Relaxed point defects in OSiGe3 (P3)

Each is one defect in a periodic cell, named by the atoms that it adds and removes. Nearby atoms may have rearranged, and its site needn't be the most stable one. Unless it was free, the lattice is the bulk crystal's, which may come from another functional.

One interstitial H atom (Ge81HO27Si27, charge +1), loosely relaxed in r2SCAN:
136
Lattice="10.4463 6.0312 0 0 12.0624 0 0 0 21.0947" pbc="T T T"
Si 1.811 1.649 1.101
O 2.484 3.103 1.347
O 6.39 6.618 1.327
O 1.526 8.245 1.314
O 8.514 8.237 1.303
O 6.051 9.252 1.301
Si 7.639 9.621 1.344
O 2.899 12.549 1.318
O 9.863 12.65 1.298
Si 8.749 13.84 1.346
O 4.957 14.228 1.32
O 9.515 15.287 1.293
Si 4.076 3.542 1.361
Si 1.05 6.685 1.351
Si 8.025 6.68 1.359
Si 5.275 7.81 1.355
Si 0.653 9.63 1.353
Si 4.546 12.653 1.365
H 0.777 1.538 2.217
Ge 4.604 4.11 3.616
Ge 8.21 6.049 3.646
Ge 1.249 6.069 3.642
Ge 4.613 7.972 3.637
Ge 1.132 10.138 3.635
Ge 8.065 10.117 3.634
Ge 4.746 12.015 3.646
Ge 8.096 14.015 3.628
Ge 1.171 2.014 4.091
Ge 6.98 4.029 4.33
Ge 3.489 10.038 4.361
Ge 10.411 10.148 4.384
Ge 6.963 8.048 4.492
Ge 3.602 14.071 4.502
Ge 10.443 14.106 4.485
Ge 3.485 6.043 4.556
Ge 6.985 12.08 4.556
Ge 10.432 18.072 4.62
Ge 6.954 4.02 6.822
Ge 3.481 10.041 6.842
Ge 6.957 8.041 6.928
Ge 10.441 10.056 6.886
Ge 10.445 14.08 6.925
Ge 3.476 2.007 6.963
Ge 3.485 6.033 6.972
Ge 6.96 12.057 6.973
Ge 10.437 18.085 7.041
Ge 2.31 4.03 7.739
Ge 5.819 6.019 7.724
Ge 2.324 8.061 7.726
Ge 9.277 8.064 7.744
Ge 5.784 10.05 7.726
Ge 2.34 12.04 7.744
Ge 9.288 12.074 7.738
Ge 5.82 14.091 7.728
Ge 9.249 16.069 7.741
Ge 2.311 4.037 10.199
Ge 5.808 6.03 10.182
Ge 2.328 8.063 10.185
Ge 9.29 8.064 10.2
Ge 5.792 10.064 10.183
Ge 2.328 12.06 10.202
Ge 9.287 12.066 10.197
Ge 5.811 14.091 10.191
Ge 9.27 16.097 10.201
Si 4.641 4.026 10.944
Si 1.158 6.064 10.944
Si 4.656 8.053 10.944
Si 1.154 10.055 10.949
Si 8.114 10.06 10.945
Si 4.644 12.084 10.946
Si 1.173 2.023 10.953
Si 8.117 6.057 10.951
Si 8.135 14.087 10.957
Ge 1.18 2.033 13.348
Ge 4.643 4.022 13.338
Ge 1.153 6.074 13.336
Ge 8.108 6.062 13.345
Ge 4.664 8.06 13.342
Ge 1.16 10.056 13.344
Ge 8.119 10.055 13.337
Ge 4.633 12.09 13.339
Ge 8.143 14.095 13.352
Ge 0.002 4.059 14.117
Ge 3.488 6.051 14.098
Ge 10.442 6.051 14.099
Ge 3.489 10.07 14.146
Ge 6.967 12.083 14.102
Ge 3.496 2.032 14.221
Ge 6.965 4.043 14.153
Ge 0.006 8.07 14.237
Ge 6.969 8.066 14.238
Ge 3.496 6.051 16.533
Ge 10.438 6.051 16.535
Ge 6.977 12.085 16.537
Ge 6.961 4.042 16.613
Ge 3.492 10.071 16.603
Ge 10.442 10.12 16.56
Ge 3.498 2.027 16.719
Ge 0 8.079 16.747
Ge 6.966 8.064 16.746
Ge 1.12 2.001 17.316
Ge 4.597 4.099 17.45
Ge 1.25 6.068 17.436
Ge 4.609 7.989 17.439
Ge 8.094 10.136 17.441
Ge 4.732 12.07 17.445
Ge 8.087 14.027 17.445
Ge 8.19 6.042 17.465
Ge 1.13 10.147 17.451
Si 0.694 2.471 19.558
Si 5.234 4.215 19.738
Si 1.064 5.404 19.711
Si 7.979 5.371 19.739
Si 4.148 8.454 19.722
Si 1.798 10.272 19.727
Si 8.774 10.28 19.716
Si 4.556 11.392 19.718
Si 7.603 14.488 19.726
O 1.554 3.847 19.756
O 6.343 5.408 19.843
O 2.559 8.823 19.796
O 9.561 8.843 19.783
O 5.029 9.834 19.784
O 2.924 11.449 19.794
O 9.876 11.48 19.783
O 6.009 14.836 19.8
O 8.462 15.879 19.799
O 1.085 1.477 20.784
O 4.321 4.363 21.081
O 1.654 6.033 21.091
O 8.604 6.034 21.086
O 4.423 7.61 21.085
O 0.933 10.469 21.09
O 7.906 10.456 21.079
O 5.147 12.037 21.092
O 7.882 13.644 21.087

One interstitial H atom (Ge81HO27Si27, charge -1), loosely relaxed in r2SCAN:
136
Lattice="10.4463 6.0312 0 0 12.0624 0 0 0 21.0947" pbc="T T T"
O 4.393 7.624 0.002
O 0.92 10.467 0.004
O 7.885 13.657 -0.002
Si 1.78 1.778 1.339
O 2.551 3.221 1.283
O 6.365 6.62 1.304
O 1.516 8.241 1.312
O 8.476 8.238 1.309
O 6.022 9.256 1.302
O 2.894 12.649 1.287
O 9.85 12.654 1.312
O 5.005 14.268 1.305
O 9.508 15.291 1.306
Si 4.137 3.594 1.357
Si 1.04 6.681 1.367
Si 8.001 6.677 1.363
Si 5.253 7.812 1.367
Si 0.65 9.629 1.369
Si 7.609 9.627 1.363
Si 4.529 12.708 1.359
Si 8.737 13.847 1.368
Ge 1.116 1.942 3.611
Ge 4.593 4.089 3.641
Ge 8.196 6.03 3.647
Ge 1.11 10.125 3.649
Ge 8.073 10.128 3.642
Ge 4.714 12.061 3.644
Ge 1.23 6.033 3.651
Ge 4.603 7.979 3.651
Ge 8.085 14.008 3.655
Ge 0.002 4.013 4.327
Ge 6.962 4.023 4.363
Ge 3.478 10.056 4.354
Ge 3.463 2.015 4.467
Ge 10.444 6.049 4.543
Ge 6.962 8.05 4.488
Ge 10.443 14.083 4.504
Ge 3.477 6.04 4.556
Ge 6.954 12.072 4.565
Ge 10.44 10.046 6.811
Ge 3.476 10.059 6.845
Ge 3.471 2.011 6.904
Ge 6.962 8.048 6.932
Ge 6.96 16.075 6.86
Ge 3.476 6.034 6.979
Ge 10.442 6.038 6.957
Ge 6.962 12.069 6.989
Ge 10.432 14.073 6.95
Ge 2.295 4.019 7.719
Ge 5.817 6.025 7.729
Ge 2.32 8.07 7.729
Ge 9.295 8.065 7.72
Ge 5.781 10.057 7.73
Ge 9.309 12.025 7.729
Ge 2.324 12.065 7.72
Ge 5.774 14.093 7.735
Ge 9.275 16.105 7.746
H 8.131 14.144 8.901
Ge 2.307 4.044 10.184
Ge 5.81 6.028 10.195
Ge 2.314 8.067 10.194
Ge 9.286 8.071 10.186
Ge 5.787 10.069 10.193
Ge 9.309 11.992 10.191
Ge 2.32 12.071 10.188
Ge 5.723 14.076 10.195
Ge 9.315 16.17 10.208
Si 8.128 14.084 10.489
Si 1.167 2.033 10.946
Si 4.648 8.054 10.949
Si 4.619 4.026 10.956
Si 1.153 6.048 10.954
Si 8.132 6.084 10.96
Si 8.119 10.039 10.96
Si 1.167 10.086 10.96
Si 4.607 12.081 10.962
Ge 8.147 14.094 13.107
Ge 1.18 2.041 13.345
Ge 4.658 8.058 13.35
Ge 4.655 4.029 13.353
Ge 1.141 6.081 13.35
Ge 8.104 6.062 13.356
Ge 1.159 10.047 13.357
Ge 8.106 10.061 13.356
Ge 4.637 12.085 13.358
Ge 0.003 0.026 14.098
Ge 3.479 6.049 14.104
Ge 10.443 10.084 14.141
Ge 6.987 12.129 14.068
Ge 7.003 16.06 14.116
Ge 3.49 2.033 14.231
Ge 6.964 8.066 14.246
Ge 3.485 10.07 14.16
Ge 10.389 14.107 14.207
Ge 0.01 0.025 16.536
Ge 3.487 6.046 16.541
Ge 6.973 12.089 16.512
Ge 0 4.047 16.6
Ge 6.973 4.035 16.581
Ge 3.486 10.069 16.618
Ge 3.483 2.025 16.74
Ge 10.443 14.095 16.722
Ge 6.962 8.059 16.753
Ge 1.124 1.969 17.437
Ge 4.608 4.096 17.441
Ge 1.236 6.05 17.449
Ge 8.208 6.035 17.446
Ge 8.077 10.142 17.446
Ge 4.733 12.072 17.449
Ge 8.09 14.021 17.443
Ge 4.603 7.984 17.455
Ge 1.113 10.134 17.452
Si 0.65 2.445 19.713
Si 5.263 4.242 19.721
Si 1.035 5.394 19.726
Si 8.009 5.382 19.724
Si 4.13 8.466 19.733
Si 1.776 10.28 19.731
Si 8.736 10.283 19.726
Si 4.529 11.413 19.724
Si 7.621 14.496 19.727
O 1.511 3.835 19.788
O 6.373 5.436 19.783
O 2.542 8.834 19.794
O 9.507 8.839 19.785
O 4.999 9.852 19.797
O 2.894 11.467 19.787
O 9.846 11.477 19.794
O 6.031 14.861 19.788
O 8.483 15.886 19.797
O 0.926 1.59 21.066
O 4.406 4.432 21.087
O 1.629 6.041 21.092
O 8.596 6.038 21.089
O 7.876 10.462 21.092
O 5.125 12.065 21.087

One interstitial H atom (Ge81HO27Si27, atomic moments summing to 0.5 μB), loosely relaxed in r2SCAN:
136
Lattice="10.4463 6.0312 0 0 12.0624 0 0 0 21.0947" pbc="T T T"
O 1.651 6.022 0.013
O 8.577 6.027 -0.002
O 4.422 7.603 0.004
O 5.145 11.984 0.035
O 7.871 13.635 0.008
Si 1.724 1.503 0.997
O 2.383 2.98 1.307
O 6.378 6.611 1.345
O 1.522 8.233 1.323
O 8.499 8.224 1.309
O 6.051 9.251 1.304
O 2.859 12.452 1.32
O 9.857 12.642 1.301
O 4.884 14.184 1.314
O 9.514 15.278 1.296
Si 3.956 3.465 1.353
Si 1.044 6.673 1.372
Si 8.015 6.668 1.38
Si 5.273 7.81 1.372
Si 0.654 9.621 1.366
Si 7.641 9.613 1.36
Si 4.492 12.604 1.387
Si 8.745 13.834 1.361
H 0.465 1.204 1.707
Ge 4.562 4.08 3.601
Ge 8.096 10.115 3.65
Ge 1.118 10.153 3.645
Ge 8.089 14.009 3.642
Ge 8.226 6.042 3.661
Ge 1.228 6.062 3.669
Ge 4.613 7.976 3.652
Ge 4.723 12.034 3.68
Ge 1.216 2.042 4.014
Ge 6.958 4.03 4.311
Ge 3.481 10.042 4.365
Ge 10.439 10.118 4.433
Ge 3.481 6.038 4.548
Ge 6.972 8.049 4.489
Ge 10.439 14.114 4.493
Ge 0.022 0.039 4.602
Ge 6.977 12.067 4.558
Ge 3.578 14.077 4.57
Ge 6.953 4.018 6.819
Ge 3.477 10.048 6.845
Ge 6.967 8.044 6.927
Ge 10.428 10.086 6.899
Ge 10.436 14.083 6.936
Ge 3.482 6.029 6.97
Ge 6.966 12.064 6.981
Ge 3.513 14.072 6.994
Ge 10.44 18.086 7.011
Ge 2.306 4.025 7.74
Ge 5.82 6.025 7.716
Ge 2.324 8.064 7.721
Ge 9.292 8.069 7.736
Ge 5.786 10.053 7.72
Ge 2.34 12.052 7.74
Ge 9.253 16.083 7.739
Ge 9.29 12.08 7.766
Ge 5.833 14.097 7.76
Ge 2.313 4.042 10.197
Ge 5.811 6.034 10.176
Ge 2.331 8.069 10.179
Ge 9.292 8.066 10.192
Ge 5.795 10.065 10.176
Ge 2.333 12.067 10.195
Ge 9.284 12.084 10.215
Ge 5.83 14.094 10.213
Ge 9.27 16.101 10.199
Si 4.645 4.032 10.944
Si 1.163 6.072 10.943
Si 8.119 6.062 10.949
Si 4.659 8.056 10.942
Si 1.159 10.064 10.947
Si 8.115 10.064 10.939
Si 4.652 12.084 10.947
Si 1.174 2.026 10.95
Si 8.142 14.097 10.985
Ge 1.177 2.036 13.347
Ge 4.649 4.024 13.334
Ge 1.153 6.09 13.329
Ge 8.105 6.06 13.342
Ge 4.666 8.06 13.341
Ge 1.16 10.062 13.344
Ge 8.112 10.057 13.327
Ge 4.643 12.085 13.339
Ge 8.142 14.097 13.372
Ge 3.489 6.049 14.099
Ge 10.435 6.052 14.103
Ge 10.443 10.107 14.093
Ge 6.972 12.078 14.123
Ge 3.504 2.028 14.21
Ge 6.966 4.046 14.17
Ge 0.003 8.083 14.245
Ge 6.974 8.065 14.238
Ge 3.49 10.072 14.152
Ge 3.492 6.046 16.535
Ge 10.424 6.062 16.543
Ge 10.437 10.153 16.528
Ge 6.95 4.037 16.627
Ge 3.492 10.069 16.612
Ge 6.984 12.069 16.561
Ge 6.968 8.057 16.747
Ge 3.501 14.079 16.701
Ge 10.439 14.136 16.747
Ge 1.112 2.037 17.238
Ge 1.24 6.102 17.432
Ge 4.611 7.98 17.44
Ge 4.586 4.087 17.461
Ge 8.174 6.036 17.486
Ge 8.111 10.115 17.466
Ge 1.129 10.161 17.458
Ge 4.736 12.062 17.465
Ge 8.083 14.022 17.46
Si 0.786 2.497 19.47
O 1.613 3.891 19.678
Si 1.077 5.429 19.707
Si 4.154 8.432 19.727
Si 1.804 10.242 19.732
Si 8.823 10.242 19.739
Si 4.577 11.36 19.74
Si 7.585 14.474 19.742
Si 5.194 4.177 19.763
Si 7.938 5.358 19.76
O 2.56 8.79 19.788
O 9.664 8.837 19.829
O 5.053 9.801 19.774
O 2.95 11.389 19.793
O 9.887 11.476 19.781
O 5.988 14.806 19.809
O 8.435 15.871 19.81
O 6.302 5.373 19.877
O 1.342 1.419 20.523
O 4.252 4.303 21.084
O 0.931 10.446 21.088
O 7.928 10.425 21.079
